Relaxed crystal structures

ScPtGe (Pnma), relaxed in r2SCAN+rVV10:
{"group": "Pnma", "cell": {"a": 6.604, "b": 4.208, "c": 7.42}, "sites": [["Sc", "4c", 0.0013, 0.25, 0.2036], ["Pt", "4c", 0.2945, 0.25, 0.9167], ["Ge", "4c", 0.1952, 0.25, 0.5926]]}

Sc3Ni4Ge4 (Immm), relaxed in r2SCAN+rVV10:
{"group": "Immm", "cell": {"a": 3.878, "b": 6.553, "c": 12.801}, "sites": [["Sc", "2a", 0, 0, 0], ["Sc", "4j", 0.5, 0, 0.3731], ["Ni", "8l", 0, 0.3033, 0.3219], ["Ge", "4h", 0, 0.1956, 0.5], ["Ge", "4i", 0, 0, 0.2187]]}

Sc4GeTe3 (R-3m), relaxed in r2SCAN+rVV10:
{"group": "R-3m", "cell": {"a": 4.062, "c": 40.594}, "sites": [["Ge", "3a", 0, 0, 0], ["Sc", "6c", 0, 0, 0.1244], ["Sc", "6c", 0, 0, 0.3675], ["Te", "6c", 0, 0, 0.252], ["Te", "3b", 0, 0, 0.5]]}

NdScGe (I4/mmm), relaxed in r2SCAN+rVV10:
{"group": "I4/mmm", "cell": {"a": 4.299, "c": 15.948}, "sites": [["Nd", "4e", 0, 0, 0.1777], ["Sc", "4c", 0, 0.5, 0], ["Ge", "4e", 0, 0, 0.378]]}

Sc3Pd4Ge4 (Immm), relaxed in r2SCAN+rVV10:
{"group": "Immm", "cell": {"a": 3.992, "b": 6.968, "c": 13.385}, "sites": [["Sc", "2a", 0, 0, 0], ["Sc", "4j", 0.5, 0, 0.3769], ["Pd", "8l", 0, 0.2984, 0.3255], ["Ge", "4h", 0, 0.1865, 0.5], ["Ge", "4i", 0, 0, 0.22]]}
